Relaxed point defects in BiFeO3 (Pnma)

Each is one defect in a periodic cell, named by the atoms that it adds and removes. Nearby atoms may have rearranged, and its site needn't be the most stable one. Unless it was free, the lattice is the bulk crystal's, which may come from another functional.

One interstitial O atom (Bi12Fe12O37), relaxed in r2SCAN+U with the lattice free:
61
Lattice="5.5709 0.0299 -5.4614 -0.0392 -8.1626 -5.458 -11.21 16.3801 5.2982" pbc="T T T"
Fe 2.788 -3.992 -8.271
Fe 2.751 -8.054 -8.211
O 2.594 -6.145 -7.821
O 1.046 -4.009 -7.149
O 1.2 -0.42 -6.975
O 3.908 -4.025 -6.607
O -1.694 -0.264 -6.522
O -0.232 2.063 -5.853
Bi 2.375 -1.646 -5.583
Bi -2.539 2.413 -5.63
Fe -0.05 -4.017 -5.519
Fe -0.086 0.165 -5.51
O 0.051 -2.103 -5.11
O -3.963 0.022 -4.387
O 1.655 -0.004 -4.352
O -4.067 3.798 -4.363
O 1.541 3.802 -4.342
O -3.842 7.941 -4.225
O -1.22 -4.524 -3.954
O -6.774 8.264 -3.97
O -1.22 3.789 -3.917
O -1.088 0.102 -3.78
O -2.591 -2.106 -3.159
Bi -5.865 6.476 -3.114
O -2.551 6.155 -3.035
Bi -0.337 6.416 -2.989
Bi -5.287 10.659 -2.958
Bi -0.382 -1.769 -2.931
Bi -5.331 2.529 -2.938
Fe -2.869 0.12 -2.791
Bi 0.27 2.435 -2.832
Fe -2.804 4.27 -2.826
Fe -2.711 8.313 -2.652
O -3.022 2.034 -2.442
O -2.937 10.245 -2.428
O -4.488 12.42 -1.778
O -4.55 4.211 -1.741
O -4.382 7.829 -1.549
O -1.721 -0.365 -1.197
O -7.353 4.151 -1.13
O -1.799 4.21 -1.097
O -7.341 8.088 -1.132
O -0.373 2.038 -0.623
Bi -8.685 6.44 -0.494
O -5.755 10.26 -0.314
Bi -8.059 10.516 -0.344
Fe -0.169 0.091 -0.158
Bi -2.569 2.403 -0.213
Fe -5.615 12.414 -0.179
Fe -5.601 4.176 -0.082
Bi -3.17 6.494 -0.12
Fe -5.647 8.333 -0.083
O -5.552 14.345 0.168
O -5.59 6.117 0.28
O -9.944 9.15 0.731
O -9.687 11.892 1.053
O -6.755 12.119 1.492
O -6.607 8.29 1.701
Fe -8.355 12.363 2.571
O -8.146 14.331 2.556
O -9.973 15.957 3.801
